Relaxed surfaces of Zr4NbB8CdTlHg (P31m)

Miller indices refer to the conventional cell with roughly a = 5.5 Å, c = 24.6 Å. A slab's termination, or an adsorbate's site, needn't be the most stable one. Unless it was free, the lattice is the bulk crystal's, which may come from another functional.

A (0001) slab (24 B, 3 Cd, 3 Hg, 3 Nb, 3 Tl and 12 Zr atoms), relaxed in r2SCAN with the first 30 atoms held:
48
Lattice="5.5021 0 0 -2.7511 4.765 0 0 0 36.866" pbc="T T F"
Zr 1.833 0 13.215
Zr -0.917 1.588 13.215
Zr 1.834 3.177 13.215
B 0 0 14.993
B 3.668 0 14.995
B 0.917 1.588 14.995
B 2.751 1.588 14.993
B -1.834 3.177 14.995
B 0 3.177 14.993
Zr 1.834 0 16.772
Zr -0.917 1.588 16.772
Zr 1.834 3.177 16.772
B 0 0 18.547
B 3.668 0 18.55
B 0.917 1.588 18.55
B 2.751 1.588 18.547
B -1.834 3.177 18.55
B 0 3.177 18.547
Zr 1.834 0 20.323
Zr -0.917 1.589 20.323
Zr 1.834 3.176 20.323
B 0 0 22.096
B 3.667 0 22.105
B 0.917 1.589 22.105
B 2.751 1.588 22.1
B -1.834 3.176 22.105
B 0 3.177 22.1
Zr 1.825 0 23.804
Zr -0.912 1.58 23.804
Zr 1.839 3.185 23.804
Tl 0 0 7.464
Cd 2.751 1.588 7.53
Cd 0 3.177 7.53
Nb 1.842 0 9.919
Nb -0.921 1.595 9.919
Nb 1.83 3.17 9.919
B 0 0 11.444
B 3.671 0 11.446
B 0.916 1.586 11.446
B 2.751 1.588 11.448
B -1.835 3.179 11.446
B 0 3.177 11.448
Cd 0 0 26.358
Tl 2.751 1.588 26.415
Tl 0 3.177 26.415
Hg 0 0 29.266
Hg 2.751 1.588 29.526
Hg 0 3.177 29.526

A (10-10) slab (72 B, 9 Cd, 9 Hg, 9 Nb, 9 Tl and 36 Zr atoms), relaxed in r2SCAN:
144
Lattice="5.5021 0 0 0 24.7406 0 0 0 27.7377" pbc="T T F"
Tl 0.142 9.479 7.217
Hg 5.483 12.545 7.189
Zr 1.838 6.682 7.304
Zr 1.832 3.454 7.462
B 3.695 5.247 7.541
B 5.473 5.253 7.543
Zr 1.834 21.228 7.511
Zr 1.833 24.735 7.471
B 3.726 1.755 7.624
B 5.447 1.755 7.622
Cd 0.128 15.454 7.623
B 3.664 19.366 7.629
B 5.497 19.389 7.633
B 3.723 22.961 7.637
B 5.448 22.958 7.635
Nb 1.806 18.001 7.679
Cd 2.83 9.501 8.673
Hg 2.679 12.377 8.681
Tl 2.846 15.431 8.937
Zr 4.58 6.973 8.965
Zr 4.586 0 9.106
B 0.931 1.751 9.099
B 2.739 1.751 9.098
Zr 4.586 3.535 9.08
B 0.928 5.271 9.068
B 2.741 5.263 9.066
Nb 4.61 17.92 9.116
Zr 4.583 21.202 9.092
B 0.932 22.994 9.106
B 2.737 22.994 9.107
B 0.917 19.509 9.166
B 2.751 19.49 9.163
Hg 5.387 12.584 10.446
Tl 5.443 9.624 10.488
Zr 1.837 7.042 10.589
Zr 1.835 0.017 10.709
B 0.004 1.788 10.707
B 3.667 1.79 10.707
Zr 1.836 3.564 10.701
B 0.002 5.359 10.664
B 3.672 5.362 10.665
Cd 0.04 15.446 10.743
Nb 1.827 17.895 10.699
B 0.009 19.435 10.727
B 3.66 19.428 10.724
Zr 1.835 21.221 10.724
B 0.005 22.985 10.714
B 3.665 22.987 10.714
Hg 2.619 12.586 12.142
Tl 2.692 9.638 12.171
Cd 2.769 15.454 12.23
Zr 4.587 0.026 12.305
B 0.917 1.803 12.287
B 2.755 1.802 12.286
Zr 4.589 3.594 12.293
B 0.924 5.387 12.262
B 2.755 5.381 12.262
Zr 4.593 7.088 12.263
Nb 4.577 17.875 12.287
B 0.918 19.423 12.3
B 2.754 19.429 12.298
Zr 4.587 21.201 12.302
B 0.915 22.994 12.293
B 2.756 22.992 12.293
Zr 1.835 0.032 13.869
B 0.005 1.812 13.869
B 3.669 1.813 13.869
Zr 1.838 3.604 13.869
B 0.005 5.389 13.869
B 3.674 5.396 13.869
Zr 1.837 7.095 13.869
Cd 5.46 9.652 13.869
Hg 5.355 12.469 13.869
Tl 5.501 15.434 13.869
Nb 1.855 17.872 13.869
B 0.008 19.415 13.869
B 3.667 19.42 13.869
Zr 1.835 21.203 13.869
B 0.005 22.99 13.869
B 3.667 22.989 13.869
Zr 4.587 0.026 15.432
Zr 4.589 3.594 15.444
B 0.918 19.423 15.438
B 2.754 19.429 15.44
Zr 4.587 21.201 15.435
B 0.915 22.994 15.445
B 2.756 22.992 15.445
B 0.917 1.803 15.45
B 2.755 1.802 15.451
B 0.924 5.387 15.476
B 2.755 5.381 15.475
Zr 4.593 7.088 15.475
Cd 2.769 15.454 15.508
Nb 4.577 17.875 15.451
Tl 2.692 9.638 15.567
Hg 2.619 12.586 15.595
Zr 1.835 0.017 17.029
B 0.004 1.788 17.031
B 3.667 1.79 17.031
Zr 1.836 3.564 17.036
Cd 0.04 15.446 16.995
Nb 1.827 17.895 17.039
B 0.009 19.435 17.011
B 3.66 19.428 17.014
Zr 1.835 21.221 17.013
B 0.005 22.985 17.024
B 3.665 22.987 17.024
B 0.002 5.359 17.073
B 3.672 5.362 17.073
Zr 1.837 7.042 17.148
Tl 5.443 9.624 17.25
Hg 5.387 12.584 17.292
Zr 4.586 0 18.632
B 0.931 1.751 18.639
B 2.739 1.751 18.639
Nb 4.61 17.92 18.622
B 0.917 19.509 18.572
B 2.751 19.49 18.574
Zr 4.583 21.202 18.646
B 0.932 22.994 18.632
B 2.737 22.994 18.631
Zr 4.586 3.535 18.657
B 0.928 5.271 18.67
B 2.741 5.263 18.672
Zr 4.58 6.973 18.773
Tl 2.846 15.431 18.8
Cd 2.83 9.501 19.065
Hg 2.679 12.377 19.056
B 3.726 1.755 20.114
B 5.447 1.755 20.116
Cd 0.128 15.454 20.115
Nb 1.806 18.001 20.058
B 3.664 19.366 20.109
B 5.497 19.389 20.104
B 3.723 22.961 20.101
B 5.448 22.958 20.103
B 3.695 5.247 20.197
B 5.473 5.253 20.194
Zr 1.834 21.228 20.227
Zr 1.832 3.454 20.276
Zr 1.833 24.735 20.266
Zr 1.838 6.682 20.433
Tl 0.142 9.479 20.52
Hg 5.483 12.545 20.549

A (0001) slab (24 B, 3 Cd, 3 Hg, 3 Nb, 3 Tl and 12 Zr atoms), relaxed in r2SCAN with the first 39 atoms held:
48
Lattice="5.5021 0 0 -2.7511 4.765 0 0 0 39.6104" pbc="T T F"
Nb 1.852 0 12.782
Nb -0.926 1.604 12.782
Nb 1.825 3.161 12.782
B 0 0 14.307
B 3.671 0 14.314
B 0.915 1.586 14.314
B 2.751 1.588 14.32
B -1.836 3.179 14.314
B 0 3.177 14.32
Zr 1.833 0 16.089
Zr -0.917 1.588 16.089
Zr 1.834 3.177 16.089
B 0 0 17.868
B 3.668 0 17.869
B 0.917 1.588 17.869
B 2.751 1.588 17.868
B -1.834 3.177 17.869
B 0 3.177 17.868
Zr 1.834 0 19.646
Zr -0.917 1.588 19.646
Zr 1.834 3.177 19.646
B 0 0 21.422
B 3.668 0 21.424
B 0.917 1.588 21.424
B 2.751 1.588 21.422
B -1.834 3.177 21.424
B 0 3.177 21.422
Zr 1.834 0 23.197
Zr -0.917 1.589 23.197
Zr 1.834 3.176 23.197
B 0 0 24.97
B 3.667 0 24.979
B 0.917 1.589 24.979
B 2.751 1.588 24.975
B -1.834 3.176 24.979
B 0 3.177 24.975
Zr 1.825 0 26.679
Zr -0.912 1.58 26.679
Zr 1.839 3.185 26.679
Hg 2.751 1.588 7.437
Hg 0 3.177 7.437
Tl 0 0 10.354
Cd 2.751 1.588 10.378
Cd 0 3.177 10.378
Cd 0 0 29.258
Tl 2.751 1.588 29.316
Tl 0 3.177 29.316
Hg 0 0 32.218

A (10-11) slab (72 B, 9 Cd, 9 Hg, 9 Nb, 9 Tl and 36 Zr atoms), relaxed in r2SCAN with the first 66 atoms held:
144
Lattice="5.5021 0 0 2.7511 25.1953 0 0 0 30.1133" pbc="T T F"
Tl 2.751 14.304 11.727
Zr 7.336 23.693 11.918
Tl 5.502 8.235 12.175
Nb 4.603 16.653 12.179
B 0.917 0.244 12.254
B 2.751 0.242 12.253
B 2.751 18.15 12.467
B 6.422 18.157 12.469
Zr 4.585 1.985 12.589
Hg 5.502 11.166 12.74
Zr 4.584 19.9 12.804
B 0.917 3.735 12.926
B 2.751 3.731 12.925
B 2.751 21.647 13.141
B 6.419 21.648 13.141
Zr 4.59 5.402 13.255
Cd 5.502 13.988 13.283
Zr 4.585 23.393 13.477
Tl 2.751 7.935 13.735
Nb 1.825 16.349 13.754
B 2.751 25.136 13.813
B 6.419 25.139 13.813
B 3.667 17.857 14.026
B 5.502 17.862 14.029
Zr 1.834 1.685 14.149
Hg 2.751 10.865 14.299
Zr 7.337 19.6 14.364
B 3.667 3.435 14.486
B 5.502 3.426 14.484
B 3.668 21.348 14.701
B 5.502 21.346 14.7
Zr 1.825 5.103 14.807
Cd 2.751 13.688 14.843
Zr 7.336 23.093 15.037
Cd 5.502 7.61 15.29
Nb 4.576 16.055 15.283
B 3.668 24.839 15.373
B 5.502 24.836 15.373
B 2.751 17.562 15.589
B 6.418 17.555 15.591
Zr 4.585 1.384 15.709
Hg 5.502 10.437 15.834
Zr 4.585 19.299 15.924
B 0.917 3.134 16.046
B 2.751 3.13 16.045
B 2.751 21.046 16.26
B 6.419 21.047 16.26
Zr 4.59 4.804 16.359
Tl 5.502 13.402 16.406
Zr 4.585 22.792 16.597
Tl 2.751 7.334 16.854
Nb 1.852 15.752 16.858
B 2.751 24.536 16.932
B 6.419 24.538 16.933
B 5.502 17.249 17.146
B 3.671 17.256 17.148
Zr 1.834 1.084 17.268
Hg 2.751 10.264 17.419
Zr 7.336 18.999 17.483
B 3.668 2.834 17.605
B 5.502 2.829 17.604
B 3.668 20.747 17.82
B 5.502 20.746 17.82
Zr 1.839 4.501 17.934
Cd 2.751 13.087 17.962
Zr 7.336 22.492 18.156
Nb 7.363 17.651 7.706
Hg 2.698 12.163 7.8
B 3.659 19.005 7.871
B 5.497 18.99 7.87
Zr 7.337 20.871 8.112
Cd 2.951 14.931 8.639
B 3.719 22.533 8.556
B 5.452 22.528 8.555
Zr 7.336 24.307 8.742
Tl 5.522 8.869 8.944
Nb 4.584 17.329 9.116
B 0.977 0.82 9.23
B 2.692 0.819 9.23
Hg 5.497 11.851 9.317
Zr 4.585 2.543 9.413
B 2.753 18.864 9.413
B 6.42 18.864 9.402
Zr 4.587 20.53 9.652
B 0.947 4.297 9.856
B 2.723 4.292 9.862
Zr 4.58 5.773 9.92
Cd 5.61 14.632 9.992
B 2.736 22.281 10.011
B 6.434 22.28 10.011
Zr 4.586 23.997 10.335
Cd 2.786 8.471 10.387
Nb 7.32 16.993 10.589
B 3.683 0.527 10.669
B 5.488 0.527 10.669
Hg 2.767 11.333 10.942
B 3.665 18.482 10.933
B 5.508 18.491 10.939
Zr 1.835 2.288 11
B 5.494 3.996 11.347
Zr 7.337 20.229 11.265
B 3.68 4 11.353
Zr 1.844 5.692 11.601
B 3.666 21.959 11.588
B 5.506 21.958 11.589
Nb 4.573 15.462 18.456
B 3.666 24.217 18.484
B 5.506 24.215 18.483
Tl 5.498 7.029 18.647
B 2.746 17.016 18.691
B 6.419 17.011 18.687
Zr 4.587 0.753 18.815
Zr 4.584 18.68 19.08
B 0.918 2.505 19.177
B 2.749 2.495 19.171
Hg 5.472 9.919 19.346
B 2.735 20.447 19.399
B 6.434 20.446 19.4
Zr 4.558 4.121 19.549
Cd 5.477 12.79 19.514
Zr 4.585 22.162 19.728
Nb 1.824 15.244 19.873
B 2.74 23.877 20.059
B 6.434 23.877 20.058
Cd 2.753 6.614 20.242
B 3.66 16.612 20.181
B 5.499 16.619 20.174
Zr 1.839 0.421 20.409
Zr 7.337 18.407 20.637
B 3.682 2.115 20.732
B 5.501 2.113 20.727
Hg 2.695 9.408 20.802
B 3.72 20.138 20.838
B 5.445 20.138 20.836
Tl 2.689 12.422 21.044
Zr 1.856 3.772 21.111
Zr 7.336 21.852 21.333
B 3.723 23.605 21.515
B 5.45 23.604 21.514
Tl 5.392 6.111 21.847
Zr 4.588 0.041 21.977
B 0.953 1.833 22.229
B 2.725 1.845 22.224
Zr 4.616 3.174 22.704

A (10-11) slab (72 B, 9 Cd, 9 Hg, 9 Nb, 9 Tl and 36 Zr atoms), relaxed in r2SCAN with the first 54 atoms held:
144
Lattice="5.5021 0 0 2.7511 25.1953 0 0 0 28.7793" pbc="T T F"
Tl 2.751 14.304 11.73
Zr 7.336 23.693 11.921
Tl 5.502 8.235 12.179
Nb 4.603 16.653 12.183
B 0.917 0.244 12.257
B 2.751 0.242 12.257
B 2.751 18.15 12.471
B 6.422 18.157 12.472
Zr 4.585 1.985 12.593
Hg 5.502 11.166 12.743
Zr 4.584 19.9 12.808
B 0.917 3.735 12.929
B 2.751 3.731 12.929
B 2.751 21.647 13.145
B 6.419 21.648 13.145
Zr 4.59 5.402 13.259
Cd 5.502 13.988 13.287
Zr 4.585 23.393 13.481
Tl 2.751 7.935 13.739
Nb 1.825 16.349 13.758
B 2.751 25.136 13.817
B 6.419 25.139 13.817
B 3.667 17.857 14.029
B 5.502 17.862 14.033
Zr 1.834 1.685 14.152
Hg 2.751 10.865 14.303
Zr 7.337 19.6 14.367
B 3.667 3.435 14.489
B 5.502 3.426 14.488
B 3.668 21.348 14.704
B 5.502 21.346 14.704
Zr 1.825 5.103 14.811
Cd 2.751 13.688 14.847
Zr 7.336 23.093 15.041
Cd 5.502 7.61 15.294
Nb 4.576 16.055 15.287
B 3.668 24.839 15.377
B 5.502 24.836 15.376
B 2.751 17.562 15.593
B 6.418 17.555 15.594
Zr 4.585 1.384 15.712
Hg 5.502 10.437 15.838
Zr 4.585 19.299 15.928
B 0.917 3.134 16.05
B 2.751 3.13 16.048
B 2.751 21.046 16.264
B 6.419 21.047 16.264
Zr 4.59 4.804 16.363
Tl 5.502 13.402 16.409
Zr 4.585 22.792 16.6
Tl 2.751 7.334 16.858
Nb 1.852 15.752 16.862
B 2.751 24.536 16.936
B 6.419 24.538 16.936
Tl 2.824 9.162 7.243
Nb 7.358 17.628 7.72
B 3.806 1.134 7.817
B 5.363 1.13 7.819
Hg 2.825 12.144 7.773
Zr 1.831 2.915 7.911
B 3.659 18.984 7.882
B 5.495 18.972 7.876
Zr 7.333 20.848 8.117
B 3.695 4.607 8.301
B 5.482 4.607 8.309
Zr 1.849 6.101 8.371
Cd 2.921 14.891 8.624
B 3.717 22.511 8.568
B 5.454 22.506 8.564
Zr 7.337 24.216 8.718
Tl 5.538 8.81 8.773
B 0.944 0.842 9.081
B 2.727 0.844 9.084
Nb 4.585 17.315 9.127
Hg 5.514 11.775 9.241
B 2.749 18.844 9.422
B 6.418 18.847 9.41
Zr 4.588 2.641 9.492
Zr 4.586 20.513 9.663
B 0.931 4.32 9.805
B 2.742 4.309 9.799
Zr 4.581 6.011 10.043
Cd 5.613 14.576 9.985
B 2.743 22.251 10.034
B 6.426 22.251 10.034
Zr 4.585 23.986 10.325
Cd 2.728 8.489 10.44
Nb 7.316 16.968 10.596
B 3.676 0.527 10.68
B 5.494 0.525 10.681
B 3.661 18.473 10.939
B 5.509 18.484 10.945
Zr 1.835 2.28 11.019
Hg 2.717 11.334 10.972
Zr 7.336 20.221 11.272
B 5.509 4.047 11.372
B 3.667 4.051 11.372
B 3.666 21.954 11.597
B 5.505 21.954 11.597
Zr 1.842 5.705 11.658
B 3.667 17.266 17.142
B 5.506 17.261 17.139
Zr 1.835 1.052 17.276
Zr 7.335 19.011 17.476
B 3.671 2.806 17.623
B 5.5 2.802 17.622
Hg 2.662 10.185 17.655
B 5.502 20.75 17.815
B 3.668 20.751 17.815
Cd 2.78 13.059 17.926
Zr 1.824 4.442 18.001
Zr 7.336 22.466 18.124
Nb 4.574 15.472 18.459
B 3.669 24.204 18.508
B 5.502 24.205 18.508
Tl 5.476 6.994 18.735
B 2.747 17.026 18.687
B 6.419 17.021 18.684
Zr 4.588 0.71 18.885
Zr 4.584 18.706 19.109
B 0.93 2.429 19.173
B 2.745 2.426 19.166
Hg 5.441 9.911 19.4
B 2.737 20.444 19.373
B 6.431 20.444 19.373
Cd 5.492 12.799 19.513
Zr 4.591 4.064 19.583
Zr 4.585 22.197 19.721
Nb 1.83 15.245 19.854
B 2.712 23.804 19.992
B 6.459 23.806 19.992
Cd 2.694 6.463 20.213
B 3.661 16.63 20.18
B 5.504 16.634 20.172
Zr 1.836 0.39 20.427
Zr 7.337 18.412 20.625
B 3.69 2.118 20.673
B 5.484 2.128 20.681
Hg 2.717 9.265 20.81
B 3.704 20.215 20.858
B 5.461 20.214 20.856
Tl 2.708 12.355 21.009
Zr 1.859 3.501 21.123
Zr 7.336 21.794 21.208

A (20-21) slab (120 B, 15 Cd, 15 Hg, 15 Nb, 15 Tl and 60 Zr atoms), relaxed in r2SCAN with the first 94 atoms held:
240
Lattice="5.5021 0 0 2.7511 49.7101 0 0 0 27.3932" pbc="T T F"
B 0.917 1.009 11.492
B 2.751 1.006 11.492
Nb 1.825 17.184 11.47
Cd 2.751 33.712 11.45
B 3.667 18.71 11.599
B 5.502 18.716 11.602
Zr 4.585 2.773 11.662
Hg 2.751 36.577 11.726
B 0.917 4.547 11.833
B 2.751 4.543 11.833
Zr 1.834 20.477 11.771
B 3.668 22.249 11.942
B 5.502 22.247 11.942
Zr 4.59 6.238 12.004
Tl 2.751 39.583 12.016
Zr 1.834 24.018 12.112
Tl 2.751 8.805 12.243
Nb 4.603 41.964 12.245
B 3.668 25.788 12.283
B 5.502 25.785 12.283
B 2.751 43.482 12.391
B 6.422 43.489 12.392
Hg 2.751 11.775 12.529
Zr 1.834 27.552 12.453
B 3.668 29.326 12.624
B 5.502 29.322 12.623
Zr 4.584 45.256 12.562
B 2.751 47.026 12.732
B 6.419 47.028 12.733
Cd 2.751 14.637 12.805
Zr 1.839 31.019 12.779
Zr 4.585 48.797 12.903
Nb 4.576 17.034 13.02
Tl 5.502 33.583 13.034
B 3.668 0.856 13.073
B 5.502 0.854 13.073
Zr 1.834 2.621 13.243
B 2.751 18.564 13.183
B 6.418 18.557 13.185
Hg 5.502 36.554 13.32
B 3.667 4.395 13.414
B 5.502 4.386 13.413
Zr 4.585 20.325 13.353
B 2.751 22.095 13.523
B 6.419 22.097 13.523
Zr 1.825 6.087 13.577
Cd 5.502 39.415 13.595
Zr 4.585 23.866 13.693
Cd 5.502 8.628 13.822
Nb 7.327 41.81 13.841
B 2.751 25.633 13.864
B 6.419 25.635 13.864
Zr 4.585 27.4 14.034
B 3.667 43.337 13.97
B 5.502 43.342 13.973
Hg 5.502 11.493 14.098
Zr 7.337 45.104 14.142
B 2.751 29.17 14.204
B 6.42 29.174 14.204
B 3.668 46.876 14.314
B 5.502 46.874 14.313
Tl 5.502 14.499 14.387
Zr 4.59 30.865 14.375
Zr 7.336 48.644 14.484
Nb 1.852 16.881 14.616
Tl 2.751 33.431 14.615
B 0.917 0.704 14.654
B 2.751 0.702 14.654
Zr 4.585 2.469 14.825
B 3.671 18.405 14.763
B 5.502 18.399 14.763
Zr 1.833 20.173 14.933
Hg 2.751 36.402 14.901
B 0.917 4.243 14.996
B 2.751 4.238 14.995
B 3.668 21.944 15.104
B 5.502 21.943 15.104
Zr 4.59 5.935 15.15
Cd 2.751 39.263 15.176
Zr 1.834 23.713 15.274
Tl 2.751 8.5 15.405
B 3.668 25.483 15.445
B 5.502 25.48 15.445
Nb 4.576 41.661 15.392
Zr 1.834 27.248 15.615
B 2.751 43.19 15.554
B 6.418 43.184 15.556
Hg 2.751 11.471 15.691
Zr 4.585 44.952 15.725
B 3.667 29.022 15.786
B 5.502 29.013 15.785
Zr 1.825 30.713 15.949
B 2.751 46.722 15.894
B 6.419 46.723 15.895
Tl 5.557 9.304 7.252
Hg 5.541 12.333 7.507
Nb 7.362 42.53 7.701
B 3.66 43.889 7.74
B 5.498 43.876 7.736
Zr 7.334 45.776 7.802
B 3.72 47.472 8.087
B 5.45 47.468 8.085
Zr 7.336 49.259 8.106
Cd 5.63 15.118 8.176
Tl 2.869 34.042 8.181
B 0.976 1.293 8.428
B 2.693 1.292 8.428
Nb 1.81 17.584 8.436
Hg 2.897 37.056 8.417
Zr 4.585 3.019 8.45
B 3.666 18.941 8.516
B 5.501 18.965 8.526
Zr 4.572 6.27 8.635
Zr 1.831 20.811 8.583
B 0.945 4.808 8.723
B 2.718 4.804 8.726
Cd 2.783 8.982 8.749
B 3.722 22.526 8.878
B 5.447 22.526 8.876
Zr 1.831 24.322 8.895
Cd 2.91 39.885 8.87
Hg 2.742 11.873 8.984
Nb 4.587 42.343 9.141
B 3.728 26.066 9.22
B 5.443 26.068 9.219
Zr 1.834 27.813 9.245
B 2.75 43.896 9.287
B 6.419 43.897 9.274
Zr 1.85 31.071 9.45
Zr 4.586 45.581 9.368
Tl 2.841 14.888 9.511
B 3.697 29.585 9.516
B 5.474 29.599 9.521
B 2.736 47.359 9.558
B 6.433 47.359 9.558
Tl 5.582 33.814 9.686
Zr 4.585 49.1 9.719
B 3.683 1.139 9.89
B 5.488 1.138 9.89
Nb 4.603 17.364 9.869
Hg 5.587 36.818 9.855
Zr 1.834 2.92 10.056
B 2.746 18.917 10.059
B 6.421 18.933 10.065
B 3.681 4.657 10.24
B 5.492 4.652 10.234
Zr 4.583 20.632 10.151
Zr 1.846 6.368 10.324
B 2.735 22.419 10.343
B 6.435 22.419 10.343
Cd 5.606 39.691 10.27
Tl 5.442 8.877 10.463
Zr 4.585 24.162 10.508
Nb 7.318 42.139 10.637
Hg 5.437 11.866 10.744
B 2.736 25.915 10.679
B 6.434 25.917 10.679
Zr 4.588 27.7 10.841
B 3.663 43.665 10.835
B 5.508 43.677 10.84
B 2.741 29.429 11.03
B 6.43 29.441 11.032
Zr 7.336 45.436 10.999
Zr 4.575 31.144 11.129
B 3.666 47.189 11.159
B 5.505 47.19 11.159
Cd 5.538 14.718 11.265
Zr 7.336 48.951 11.325
Cd 2.785 14.318 15.927
Zr 4.585 48.479 16.06
B 3.665 0.53 16.228
B 5.506 0.529 16.228
Nb 4.577 16.743 16.233
B 2.748 18.316 16.321
B 6.422 18.31 16.319
Zr 1.835 2.291 16.395
Cd 5.506 33.255 16.398
B 3.671 4.07 16.586
B 5.503 4.066 16.586
Zr 4.586 20.009 16.557
B 2.734 21.801 16.706
B 6.435 21.8 16.707
Hg 5.425 36.08 16.735
Zr 1.828 5.732 16.803
Zr 4.585 23.546 16.877
Tl 5.577 39.073 16.88
B 2.738 25.295 17.039
B 6.435 25.296 17.039
Nb 7.361 41.526 17.003
B 3.668 43.105 17.105
B 5.497 43.083 17.105
Zr 4.589 27.077 17.223
Tl 5.485 8.336 17.314
Zr 7.332 44.787 17.345
B 2.747 28.803 17.362
B 6.437 28.807 17.364
Cd 5.539 14.18 17.526
B 3.682 46.574 17.496
B 5.486 46.574 17.495
Hg 5.532 11.305 17.606
Zr 4.605 30.495 17.573
Nb 1.833 16.66 17.658
Zr 7.336 48.314 17.663
B 0.932 0.344 17.826
B 2.738 0.344 17.826
B 3.661 18.05 17.846
B 5.506 18.055 17.837
Zr 4.589 2.118 18.01
Tl 2.67 32.979 18.026
Zr 1.835 19.882 18.128
B 0.931 3.836 18.169
B 2.747 3.83 18.165
B 3.721 21.631 18.166
B 5.443 21.629 18.164
Cd 2.862 38.902 18.244
Hg 2.671 35.998 18.29
Zr 4.595 5.522 18.396
Nb 4.549 41.458 18.437
Zr 1.833 23.393 18.492
B 3.726 25.168 18.509
B 5.445 25.168 18.507
B 2.743 42.842 18.624
B 6.411 42.811 18.624
Cd 2.713 7.967 18.792
Zr 1.834 26.864 18.801
B 3.703 28.685 18.887
B 5.478 28.688 18.883
Zr 4.582 44.661 18.913
Hg 2.796 10.834 18.998
B 2.694 46.401 18.956
B 6.471 46.402 18.955
Tl 2.779 13.925 19.058
Zr 1.859 30.064 19.212
B 3.723 0.216 19.299
B 5.448 0.213 19.3
Zr 4.584 48.157 19.283
Zr 1.834 1.892 19.602
B 3.702 3.701 19.687
B 5.479 3.707 19.69
Zr 1.86 5.09 20.014
